Relaxed structures: amorphous SiO2/HfO2 with an oxide layer of 75% Ta and 25% Nd

Each slab has the added oxide between SiO2 below and HfO2 above. Learned potentials melted, quenched and relaxed it. DFT then relaxed only its middle, for up to 12 steps.

A slab (Hf24Nd2O114Si24Ta6), relaxed in r2SCAN:
170
Lattice="10.5 0 0 0 10.5 0 0 0 30" pbc="T T F"
O 2.502 4.258 5.301
O 5.231 5.897 5.524
O 10.445 3.09 5.72
Si 3.899 4.96 5.951
O 7.493 2.953 6.145
O 7.966 6.501 6.18
Si 1.437 3.488 6.314
O 4.702 3.563 6.279
Si 9.06 3.06 6.66
Si 6.396 6.218 6.668
O 0.376 6.528 6.693
O 3.147 6.063 6.924
O 2.119 2.193 6.979
Si 6.14 3.351 7.028
Si 9.309 6.097 7.063
O 9.16 4.525 7.305
O 5.918 7.503 7.523
O 6.425 4.864 7.605
Si 1.668 5.991 7.614
O 9.197 1.808 7.694
O 1.319 4.409 7.674
O 5.834 2.175 8.097
O 3.481 0.656 8.343
O 5.696 10.062 8.262
Si 2.323 1.757 8.531
O 9.209 6.753 8.511
Si 6.169 8.598 8.683
Si 5.029 0.92 8.762
O 7.749 8.847 8.874
O 0.892 1.212 9.053
O 1.892 6.64 9.094
Si 9.854 1.72 9.176
Si 8.881 7.897 9.575
O 2.942 2.701 9.748
O 9.659 3.176 9.857
O 8.923 0.692 9.995
O 10.436 8.237 10.013
O 5.516 8.171 10.065
O 5.055 1.232 10.352
Si 0.829 6.891 10.352
O 10.458 5.531 10.582
Si 3.932 2.224 10.983
O 8.287 7.326 10.977
Si 9.896 4.138 11.13
O 4.909 5.995 11.277
Si 5.244 7.549 11.5
Si 8.648 0.65 11.587
O 4.649 3.47 11.706
O 1.443 7.106 11.843
O 7.951 9.75 11.865
O 0.509 3.357 12.032
O 3.925 8.296 12.047
O 3.163 1.385 12.116
O 8.542 4.277 12.078
O 7.68 1.824 12.169
O 10.124 0.844 12.254
Si 7.957 8.202 12.306
Si 4.4 4.917 12.361
O 6.419 7.773 12.609
O 2.819 5.078 12.685
Si 0.156 2.149 13.06
Si 8.051 3.099 13.124
Si 1.807 6.23 13.164
Si 3.405 8.626 13.516
O 2.371 9.847 13.5
Si 2.742 0.925 13.598
O 8.957 8.057 13.565
O 5.202 5.195 13.731
O 1.428 1.806 13.963
O 9.402 2.669 13.956
O 0.599 5.601 14.053
O 2.595 7.323 14.159
O 6.981 3.3 14.32
O 4.646 8.911 14.488
O 3.798 1.077 14.79
O 7.522 10.078 14.833
O 10.392 10.413 15.006
Ta 9.096 9.014 15.285
Ta 5.417 4.189 15.381
O 3.652 3.734 15.487
Ta 6.026 8.814 15.838
Ta 0.185 5.815 15.948
O 0.045 7.672 15.97
O 7.673 7.89 16.07
Nd 7.525 1.458 16.227
Ta 0.353 0.978 16.603
Hf 3.656 1.954 16.554
O 9.554 2.254 16.639
O 5.617 2.613 16.552
O 1.725 2.258 16.666
O 9.265 5.111 16.841
O 5.666 5.282 16.807
O 4.973 7.726 16.817
Nd 2.741 7.869 16.813
O 1.76 5.548 16.851
O 5.714 10.331 16.914
O 1.929 10.094 17.055
O 9.14 10.094 17.06
O 3.817 1.172 18.544
O 3.355 6.474 18.626
O 0.278 1.005 18.663
O 7.318 1.041 18.678
O 7.306 3.759 18.748
O 3.65 3.921 18.723
O 7.34 6.25 18.743
Hf 5.672 5.055 18.847
O 0.351 6.291 18.789
O 3.736 9.088 18.823
O 0.41 3.842 18.856
O 7.248 9.036 18.909
Hf 9.027 5.069 18.971
O 0.312 9.032 18.969
Ta 1.975 5.119 19.141
Hf 8.998 10.212 19.119
Hf 2.016 10.294 19.124
Hf 5.563 10.297 19.05
Hf 3.808 2.495 20.235
Hf 0.269 2.423 20.279
Hf 7.296 2.406 20.26
O 5.427 6.487 20.309
Hf 7.251 7.589 20.292
Hf 3.749 7.665 20.315
Hf 0.241 7.614 20.361
O 2.061 1.328 20.47
O 5.509 1.264 20.462
O 9.059 1.252 20.503
O 9.027 6.474 20.513
O 5.523 3.789 20.645
O 2.002 6.393 20.645
O 2.073 3.845 20.724
O 9.039 3.773 20.688
O 5.47 9.008 20.743
O 2.065 8.996 20.78
O 9.005 8.976 20.783
O 0.273 2.625 22.415
O 3.771 2.625 22.416
O 7.273 2.627 22.415
O 0.274 7.875 22.417
O 3.772 7.875 22.418
O 7.276 7.876 22.418
O 0.279 5.152 22.612
O 3.778 5.151 22.612
O 7.278 5.154 22.609
O 0.277 10.401 22.611
O 3.777 10.401 22.612
O 7.277 10.402 22.609
Hf 2.027 4.037 22.901
Hf 5.528 4.038 22.899
Hf 9.028 4.039 22.899
Hf 2.026 9.287 22.903
Hf 5.527 9.289 22.901
Hf 9.027 9.288 22.902
Hf 0.277 1.374 23.999
Hf 3.778 1.374 24
Hf 7.278 1.374 23.998
Hf 0.279 6.623 24.002
Hf 3.779 6.622 24.002
Hf 7.279 6.623 24.001
O 2.028 0.225 24.426
O 5.529 0.227 24.424
O 9.027 0.226 24.425
O 2.024 2.667 24.374
O 5.525 2.668 24.37
O 9.024 2.668 24.371
O 2.03 5.475 24.427
O 5.53 5.476 24.425
O 9.028 5.476 24.425
O 2.024 7.917 24.377
O 5.525 7.918 24.373
O 9.027 7.918 24.375

A slab (Hf24Nd2O114Si24Ta6), relaxed in r2SCAN:
170
Lattice="10.5 0 0 0 10.5 0 0 0 30" pbc="T T F"
O 4.016 4.548 5.462
O 9.2 5.596 5.534
O 5.059 8.904 5.542
O 1.372 5.433 5.581
O 3.246 7.139 5.641
O 6.581 5.103 5.668
O 7.426 7.683 5.707
O 5.934 2.507 5.825
O 7.062 10.428 5.78
O 8.515 2.015 5.929
O 2.529 9.743 5.92
Si 2.9 5.617 6.049
O 0.161 3.307 6.101
Si 5.436 4.038 6.133
Si 7.759 6.128 6.116
O 0.315 0.647 6.231
Si 3.629 8.592 6.213
Si 6.535 8.962 6.209
Si 0.003 4.905 6.255
Si 7.073 1.446 6.359
Si 9.963 1.967 6.631
Si 1.467 10.311 7.005
O 5.168 4.098 7.748
O 2.956 5.472 7.674
O 7.894 6.068 7.727
O 0.84 8.974 7.723
O 3.792 8.636 7.849
O 6.391 8.9 7.848
O 10.377 5.223 7.854
O 7.075 1.338 7.978
O 2.117 0.875 8.078
O 5.305 6.587 8.208
O 9.82 1.981 8.251
Si 4.356 5.309 8.473
O 4.625 1.343 8.557
Si 5.158 8.145 8.59
Si 9.157 5.873 8.707
Si 8.623 1.004 8.891
O 9.207 10.008 8.864
O 9.691 7.388 9.135
Si 10.391 8.84 9.051
Si 3.115 1.446 9.179
Si 5.96 1.456 9.596
O 3.054 2.993 9.654
O 8.7 5.075 10.032
O 4.26 5.138 10.07
O 7.707 1.374 10.172
O 5.715 2.931 10.22
O 5.306 8.27 10.173
O 0.87 9.123 10.313
O 2.576 0.711 10.509
O 5.436 0.279 10.589
Si 4.264 3.601 10.579
Si 1.974 9.909 11.235
Si 4.912 9.4 11.264
O 3.337 9.093 11.528
Si 8.545 4.732 11.623
O 9.276 0.119 11.691
O 8.729 3.12 11.786
O 4.054 3.394 12.125
Si 8.541 1.543 12.164
O 7.144 5.25 12.312
O 9.687 5.541 12.439
O 1.236 10.327 12.603
O 5.696 9.406 12.665
O 7.124 1.263 12.847
Si 10.2 10.44 13.081
Si 6.049 0.253 13.548
O 9.667 1.465 13.515
O 4.739 1.211 13.607
Si 4.297 2.779 13.61
O 4.589 6.209 13.829
O 1.642 6.59 13.832
Ta 6.426 5.34 14.101
Ta 10.482 5.866 14.153
O 9.862 9.315 14.171
O 2.886 2.938 14.302
O 5.483 3.696 14.283
O 2.882 8.72 14.773
O 0.353 4.251 14.864
O 6.643 10.133 14.893
O 7.929 4.653 15.027
Ta 3.258 6.799 14.959
O 6.559 6.862 15.294
O 9.645 6.906 15.44
Nd 9.314 2.59 15.581
O 2.033 0.888 15.989
O 2.764 5.318 15.973
Hf 2.396 3.305 16.146
Hf 6.015 8.803 16.244
Ta 9.668 9.121 16.174
O 9.463 0.394 16.251
Ta 2.741 9.793 16.36
O 4.542 10.198 16.486
O 4.276 7.556 16.551
O 0.964 8.585 16.689
O 7.969 8.462 16.768
O 0.606 2.842 17.013
O 3.978 2.666 17.069
Nd 8.016 6.061 17.093
O 7.77 2.699 17.225
O 5.839 6.061 18.293
O 9.854 6.627 18.412
O 5.829 8.92 18.39
O 2.674 9.344 18.42
O 9.8 9.349 18.434
O 2.492 6.748 18.642
O 2.419 4.046 18.679
O 9.344 4.086 18.721
Hf 4.396 7.442 18.667
Hf 0.805 7.921 18.819
Hf 4.037 2.65 19.007
Ta 7.879 2.64 19.036
Hf 0.671 2.903 18.974
O 6.024 3.337 19.054
O 7.424 0.807 19.478
O 2.128 1.565 19.452
O 9.692 1.662 19.605
O 4.546 0.878 19.865
Hf 6.031 9.969 20.095
Hf 9.339 10.241 20.092
Hf 6.048 5.133 20.159
Hf 2.479 5.388 20.231
Hf 9.52 5.505 20.219
O 7.711 6.255 20.157
Hf 2.73 10.322 20.171
O 4.351 6.318 20.371
O 0.774 6.616 20.505
O 0.809 9.364 20.53
O 4.263 8.946 20.62
O 7.814 3.766 20.708
O 4.119 3.857 20.682
O 0.737 4.029 20.676
O 7.786 9.106 20.716
O 2.517 5.044 22.316
O 6.019 5.045 22.315
O 9.517 5.044 22.314
O 2.516 10.296 22.327
O 6.019 10.295 22.325
O 9.515 10.296 22.33
O 2.517 2.515 22.514
O 6.014 2.516 22.515
O 9.515 2.517 22.516
O 2.517 7.77 22.52
O 6.016 7.769 22.519
O 9.517 7.769 22.52
Hf 0.767 3.63 22.797
Hf 4.266 3.629 22.799
Hf 7.765 3.631 22.797
Hf 0.767 8.883 22.812
Hf 4.267 8.882 22.809
Hf 7.766 8.883 22.811
Hf 2.516 1.046 23.909
Hf 6.016 1.044 23.909
Hf 9.515 1.048 23.911
Hf 2.516 6.291 23.902
Hf 6.016 6.292 23.902
Hf 9.516 6.29 23.902
O 0.766 2.192 24.326
O 4.264 2.19 24.33
O 7.764 2.192 24.327
O 0.766 4.996 24.272
O 4.267 4.995 24.272
O 7.769 4.997 24.272
O 0.766 7.436 24.331
O 4.265 7.436 24.331
O 7.764 7.436 24.33
O 0.767 10.25 24.287
O 4.27 10.248 24.284
O 7.764 10.249 24.286

A slab (Hf24Nd2O114Si24Ta6), relaxed in r2SCAN:
170
Lattice="10.5 0 0 0 10.5 0 0 0 30" pbc="T T F"
O 4.233 2.712 5.329
O 6.726 3.791 5.259
O 1.91 1.123 5.718
O 9.252 4.657 5.755
Si 5.255 3.833 5.944
O 4.84 5.424 5.923
O 0.233 6.815 6.072
O 0.331 9.541 6.094
Si 3.357 1.663 6.245
Si 7.985 3.82 6.287
O 4.16 0.255 6.473
O 8.543 8.26 6.547
O 8.288 2.269 6.605
Si 10.364 5.351 6.71
Si 10.164 8.204 6.707
Si 1.011 0.326 6.82
O 1.026 4.237 6.853
O 6.202 9.382 6.947
O 4.175 7.852 7.079
Si 4.406 6.244 7.288
Si 4.647 9.438 7.326
O 10.489 1.35 7.525
O 2.946 2.609 7.526
O 5.408 3.419 7.541
Si 7.622 9.087 7.6
O 7.623 4.59 7.677
O 3.037 5.492 7.679
Si 8.918 1.454 7.843
Si 2.288 4.052 7.854
O 8.337 10.475 7.937
O 1.908 10.267 8.044
O 9.9 5.67 8.242
O 10.433 8.205 8.321
Si 6.268 4.406 8.53
O 5.475 5.844 8.497
O 4.267 9.809 8.867
O 7.386 8.302 8.986
O 8.599 2.178 9.241
Si 10.288 6.881 9.248
O 1.806 3.949 9.375
Si 2.718 9.854 9.392
O 2.405 8.34 9.822
O 6.544 3.755 9.963
O 0.957 6.451 10.271
Si 7.549 2.559 10.399
O 9.096 7.02 10.427
Si 7.812 8.024 10.496
O 2.345 0.363 10.621
O 6.741 1.208 10.766
Si 2.349 4.245 10.866
Si 2.553 7.222 11.005
O 3.098 5.65 11.053
O 8.213 9.442 11.168
O 3.243 2.944 11.271
O 6.623 7.336 11.333
O 8.415 3.068 11.673
O 4.03 7.808 11.653
Si 7.172 0.03 11.807
Ta 1.852 1.737 11.874
O 1.092 3.881 11.884
O 10.461 1.435 12.085
Si 5.481 8.097 12.224
O 5.836 9.703 12.163
O 1.548 7.567 12.302
Nd 10.352 5.78 12.592
Si 9.087 1.998 12.726
O 8.019 0.794 12.968
O 2.396 1.347 13.522
O 8.382 6.263 13.721
O 5.814 7.742 13.824
Si 1.838 7.749 13.908
O 9.357 2.877 14.042
O 3.246 8.451 14.147
O 1.56 6.2 14.388
O 0.656 8.65 14.496
O 4.966 0.208 14.696
Ta 7.368 7.049 15.037
O 8.544 8.594 15.173
Ta 4.659 9.055 15.294
Nd 3.249 1.481 15.648
Si 9.021 2.888 15.644
O 4.484 3.319 15.635
O 6.028 5.675 15.766
O 8.393 4.293 16.046
O 10.253 6.639 16.1
O 8.049 1.705 16.158
O 3.403 6.682 16.18
O 6.202 8.452 16.249
Ta 10.144 8.651 16.187
O 0.218 0.001 16.283
O 10.493 2.615 16.342
Ta 4.372 5.013 16.372
Ta 1.471 6.203 16.637
O 2.363 4.393 16.704
O 3.577 9.749 16.665
O 7.95 6.763 16.907
Si 0.288 1.291 17.244
O 1.456 8.075 17.181
O 1.862 1.44 17.721
Hf 7.566 4.902 17.786
O 9.242 8.871 17.967
Hf 7.578 1.535 18.087
O 6.373 3.211 18.238
Hf 7.08 8.178 18.15
O 4.405 5.079 18.253
O 6.421 0.013 18.375
O 9.641 1.169 18.43
O 1.1 5.679 18.48
Hf 2.975 8.907 18.479
O 5.02 8.266 18.655
Hf 2.532 4.002 18.825
O 8.954 4.025 18.766
O 6.672 6.354 19.026
O 1.194 9.882 19.175
O 3.719 2.531 19.517
O 1.062 2.879 19.578
O 3.646 10.326 19.716
O 2.784 7.42 19.758
Hf 2.03 1.073 19.893
Hf 9.746 9.617 19.93
Hf 4.687 6.408 20.01
O 7.709 9.109 19.988
O 7.742 2.101 20.1
Hf 5.732 2.877 20.265
Hf 9.662 2.956 20.306
Hf 5.735 9.802 20.323
O 2.827 5.097 20.427
Hf 1.154 6.3 20.514
O 10.468 7.997 20.799
O 10.438 0.964 20.876
O 5.374 4.679 20.912
O 5.365 1.107 21.033
O 10.356 4.744 20.978
O 5.169 8.04 21.06
O 1.318 2.864 22.611
O 6.568 2.866 22.611
O 1.316 6.354 22.613
O 6.567 6.357 22.613
O 1.314 9.855 22.609
O 6.564 9.86 22.607
O 4.04 2.857 22.811
O 9.289 2.858 22.805
O 4.038 6.354 22.812
O 9.288 6.357 22.809
O 4.036 9.853 22.805
O 9.287 9.858 22.799
Hf 5.15 1.104 23.093
Hf 10.402 1.108 23.091
Hf 5.155 4.606 23.099
Hf 10.405 4.607 23.095
Hf 5.15 8.104 23.095
Hf 10.401 8.107 23.092
Hf 2.566 2.854 24.198
Hf 7.816 2.856 24.195
Hf 2.564 6.352 24.2
Hf 7.816 6.357 24.198
Hf 2.563 9.851 24.196
Hf 7.815 9.857 24.191
O 1.268 1.108 24.565
O 3.708 1.099 24.618
O 6.519 1.11 24.564
O 8.96 1.104 24.616
O 1.271 4.607 24.573
O 3.714 4.602 24.625
O 6.522 4.61 24.574
O 8.964 4.605 24.619
O 1.267 8.104 24.568
O 3.709 8.104 24.623
O 6.52 8.111 24.566
O 8.96 8.11 24.617

A slab (Hf24Nd2O114Si24Ta6), relaxed in r2SCAN:
170
Lattice="10.5 0 0 0 10.5 0 0 0 30" pbc="T T F"
O 2.177 1.953 5.094
O 4.917 3.121 5.356
O 10.025 1.533 5.512
O 7.594 2.522 5.608
O 1.139 9.95 5.614
O 7.888 10.375 5.741
Si 1.027 1.058 5.872
Si 3.613 2.255 5.867
O 4.228 0.771 6.04
O 7.317 7.693 6.138
Si 8.544 1.323 6.156
Si 6.32 3.353 6.193
O 6.665 4.953 6.2
O 0.892 7.412 6.352
O 9.104 5.886 6.473
O 3.289 8.769 6.492
O 0.946 4.78 6.694
Si 1.653 8.799 6.661
Si 7.343 9.203 6.741
Si 7.544 6.204 6.78
Si 0.102 6.146 7.002
Si 4.272 9.977 7.01
O 5.803 9.532 7.132
O 3.107 3.1 7.167
O 1.308 1.248 7.477
O 6.145 2.661 7.671
Si 2.081 4.221 7.702
O 8.712 1.345 7.801
O 8.376 9.32 8.021
O 3.034 5.487 8.057
O 1.35 9.315 8.202
O 3.615 0.023 8.395
O 7.179 6.339 8.359
Si 2.012 0.276 8.589
O 10.498 6.438 8.582
Si 8.544 0.18 8.925
O 5.196 4.47 9.039
O 1.374 3.792 9.094
Si 5.966 3.082 9.244
Si 3.978 5.438 9.345
O 4.63 6.905 9.419
Si 6.239 6.929 9.559
O 7.199 0.436 9.78
O 6.494 8.474 9.816
O 1.882 0.944 9.998
O 7.336 3.51 10.013
O 9.645 10.368 10.108
O 5.165 2.121 10.245
Si 10.21 6.385 10.159
O 9.004 5.379 10.386
Si 1.694 4.293 10.616
O 3.23 4.841 10.647
Si 6.626 9.758 10.75
O 9.916 7.849 10.786
Si 7.649 4.789 10.947
O 6.577 6.045 10.882
O 0.902 5.666 10.963
Si 9.447 9.289 11.32
Si 1.998 1.484 11.509
O 1.4 2.999 11.518
O 5.313 10.293 11.455
Si 5.05 1.416 11.733
O 7.84 9.3 11.786
O 3.489 1.583 12.106
O 1.215 0.371 12.311
O 7.64 4.547 12.532
O 5.998 1.84 12.934
O 9.939 9.515 12.871
O 4.878 4.305 12.959
O 1.76 4.727 13.485
Ta 6.396 5.483 13.689
Si 0.454 0.158 13.774
O 10.279 1.651 13.831
O 9.957 6.999 14.048
Ta 3.552 4.817 14.146
O 7.265 7.114 14.227
O 4.656 6.346 14.264
Hf 8.45 8.786 14.323
O 9.642 4.082 14.536
O 1.908 0.065 14.626
Ta 0.35 5.558 14.66
O 7.092 10.099 14.904
Nd 6.359 1.885 15.143
Si 10.025 2.598 15.105
O 10.023 9.989 15.141
O 6.807 4.589 15.188
O 2.237 6.133 15.301
O 4.076 3.694 15.588
O 4.772 0.222 15.841
O 8.797 1.89 15.951
O 0.864 2.774 15.99
Ta 2.961 10.015 16.066
O 1.783 8.527 16.417
O 8.255 8.58 16.402
O 10.37 5.793 16.49
O 4.148 8.436 16.555
Nd 7.843 6.285 16.761
Hf 6.069 9.33 16.802
Hf 9.144 0.049 16.908
Ta 2.798 6.928 16.892
O 4.5 6.034 17.037
O 6.078 3.103 17.343
O 7.234 0.369 17.55
O 2.677 0.561 17.552
Ta 4.414 4.177 17.559
O 2.456 4.649 17.601
Hf 1.583 2.565 17.847
O 0.19 0.79 17.918
O 6.327 7.606 18.009
O 8.494 4.612 18.24
O 3.635 2.616 18.415
O 1.678 6.925 18.449
Hf 0.021 5.429 18.507
O 9.201 7.036 18.611
O 5.226 9.986 18.737
O 0.301 3.549 18.844
Hf 7.149 3.459 19.028
O 5.52 4.871 19.106
O 9.005 9.83 19.226
Hf 3.807 0.776 19.396
Hf 7.094 0.17 19.654
O 8.405 1.974 19.704
O 2.42 9.547 19.772
Hf 0.504 10.49 19.778
O 1.849 1.627 19.898
O 5.645 1.804 19.875
Hf 5.72 6.996 19.859
Hf 1.94 7.626 20.306
Hf 8.83 7.875 20.301
O 3.755 6.605 20.407
O 6.957 8.727 20.412
O 0.386 6.002 20.474
O 7.371 6.122 20.499
O 0.201 8.662 20.678
O 7.171 3.548 21.271
O 3.7 3.521 21.366
O 0.199 3.408 21.514
O 0.025 0.869 21.554
O 7.235 0.9 21.639
O 3.788 0.961 21.555
Hf 1.964 2.527 21.823
Hf 8.938 2.453 21.764
Hf 5.423 2.503 21.85
O 1.955 6.927 22.215
O 5.457 6.926 22.21
O 8.969 6.923 22.214
Hf 0.227 5.39 22.414
Hf 3.726 5.393 22.412
Hf 7.231 5.391 22.412
O 1.976 4.404 22.911
O 5.477 4.407 22.909
O 8.975 4.4 22.919
O 1.96 9.498 22.892
O 5.465 9.499 22.88
O 8.96 9.494 22.895
Hf 0.205 0.096 23.439
Hf 3.707 0.099 23.429
Hf 7.208 0.098 23.441
O 1.965 1.434 23.594
O 5.464 1.434 23.596
O 8.966 1.43 23.612
Hf 1.962 7.83 24.021
Hf 5.463 7.835 24.016
Hf 8.966 7.826 24.022
O 0.217 6.575 24.159
O 3.716 6.579 24.153
O 7.216 6.581 24.15
O 0.212 9.016 24.741
O 3.718 9.021 24.732
O 7.206 9.019 24.741

A slab (Hf24Nd2O114Si24Ta6), relaxed in r2SCAN:
170
Lattice="10.5 0 0 0 10.5 0 0 0 29" pbc="T T F"
O 7.251 0.693 5.015
O 0.292 7.362 5.046
O 4.544 0.043 5.098
O 9.718 9.804 5.131
O 3.735 7.748 5.24
O 1.915 9.595 5.17
O 5.562 2.706 5.488
O 0.119 4.393 5.463
Si 0.486 8.895 5.615
Si 3.477 9.357 5.621
Si 8.717 0.44 5.747
Si 5.759 1.071 5.652
O 9.642 1.796 5.745
O 4.323 5.068 5.745
Si 0.344 5.976 5.942
Si 3.5 6.407 6.202
Si 5.507 4.121 6.36
O 1.92 6.02 6.42
Si 10.071 3.192 6.457
O 6.832 5.11 6.492
O 9.479 6.137 6.872
O 5.866 0.78 7.248
O 8.721 3.647 7.222
O 0.529 8.757 7.249
O 3.595 9.379 7.249
O 8.28 10.356 7.218
Si 8.234 5.179 7.359
O 4.152 6.838 7.629
O 6.113 8.684 7.635
O 0.654 3.058 7.674
O 5.189 3.599 7.869
Si 6.819 10.139 7.901
Si 4.563 8.34 8.053
O 0.574 0.648 8.245
Si 0.458 9.596 8.621
Si 0.164 2.053 8.902
O 8.222 5.481 8.943
O 2.849 4.075 9.104
Si 4.441 3.772 9.29
O 9.149 1.619 9.365
O 9.547 9.448 9.418
O 7.095 10.411 9.471
O 4.442 8.598 9.646
O 1.534 9.127 9.738
Si 8.623 0.193 9.952
O 4.687 2.393 10.116
O 0.904 2.658 10.161
O 0.318 5.037 10.204
Si 9.095 5.017 10.252
Si 1.784 4.072 10.38
O 4.962 4.92 10.37
O 2.886 0.686 10.624
O 8.505 3.698 10.921
Si 1.978 9.954 11.07
O 2.492 5.602 11.172
Si 3.628 1.965 11.267
Si 4.441 8.581 11.261
O 8.848 6.148 11.391
O 8.712 0.112 11.566
O 2.681 3.233 11.61
Si 4.089 5.617 11.559
O 4.746 7.087 11.76
O 2.928 8.883 11.85
O 5.452 9.669 11.914
O 0.789 10.498 12.004
Nd 0.464 6.551 12.206
Si 9.833 9.962 12.547
O 4.376 1.495 12.63
O 9.923 8.405 12.718
Nd 7.875 4.59 12.855
Si 5.421 0.334 13.052
O 4.335 4.973 13.063
O 6.852 1.12 13.317
O 10.107 4.901 13.589
O 9.469 0.087 14.043
O 2.253 6.56 14.024
O 7.643 6.437 14.176
O 5.073 10.188 14.479
O 8.779 2.951 14.617
Ta 3.318 4.852 14.704
O 1.747 3.904 14.819
Ta 7.959 1.197 14.868
O 0.853 8.992 15.159
Ta 10.344 3.984 15.302
O 4.501 3.55 15.424
Ta 2.206 7.708 15.544
O 7.571 9.888 15.657
Hf 7.858 6.336 16.008
O 6.588 1.954 16.109
O 3.67 8.668 16.086
Ta 9.786 9.592 16.079
O 3.362 5.991 16.219
Hf 5.599 9.376 16.192
O 9.352 0.994 16.263
O 6.719 4.653 16.262
O 9.752 5.44 16.312
Si 5.767 3.377 16.416
O 9.158 7.937 16.722
O 0.149 2.957 16.837
O 6.354 7.563 16.777
O 1.298 7.111 17.057
O 0.293 10.029 17.664
O 5.229 2.963 17.919
O 5.356 10.409 17.911
Hf 9.943 1.635 18.212
O 8.14 2.86 18.235
O 8.125 5.903 18.341
O 8.2 0.258 18.354
O 4.71 5.314 18.357
Hf 10.198 6.557 18.419
O 1.28 4.998 18.525
Hf 2.844 6.378 18.472
Hf 6.628 1.556 18.583
Hf 6.17 6.719 18.669
O 4.364 7.816 18.81
O 1.296 1.62 19
O 1.705 7.781 19.37
O 9.725 8.227 19.407
Hf 1.155 9.699 19.61
Hf 4.827 9.513 19.738
Ta 4.78 3.997 19.814
Hf 8.277 4.234 19.76
O 6.651 8.282 19.788
Hf 8.304 9.466 19.849
O 9.925 3.004 19.903
Hf 1.399 3.473 19.858
O 3.379 2.835 19.987
O 6.425 2.954 20.123
O 3.036 10.297 20.145
O 9.846 5.57 20.211
O 9.971 0.19 20.289
O 6.432 0.3 20.26
O 3.177 5.386 20.278
O 6.427 5.443 20.272
O 1.258 4.266 21.898
O 4.757 4.264 21.896
O 8.255 4.266 21.899
O 1.259 9.516 21.895
O 4.756 9.513 21.897
O 8.255 9.516 21.894
O 1.258 1.543 22.091
O 4.757 1.54 22.092
O 8.256 1.542 22.09
O 1.256 6.791 22.09
O 4.757 6.788 22.091
O 8.256 6.79 22.09
Hf 3.006 0.425 22.382
Hf 6.506 0.425 22.381
Hf 10.007 0.428 22.378
Hf 3.005 5.675 22.38
Hf 6.505 5.675 22.382
Hf 10.005 5.676 22.382
Hf 1.258 3.011 23.482
Hf 4.757 3.01 23.48
Hf 8.257 3.011 23.482
Hf 1.258 8.261 23.478
Hf 4.757 8.259 23.48
Hf 8.257 8.261 23.478
O 10.006 9.554 23.848
O 3.007 1.861 23.909
O 6.507 1.861 23.908
O 10.007 1.863 23.906
O 3.007 4.302 23.853
O 6.504 4.302 23.854
O 10.006 4.304 23.855
O 3.006 7.111 23.905
O 6.507 7.111 23.907
O 10.007 7.114 23.906
O 3.006 9.552 23.854
O 6.507 9.552 23.853
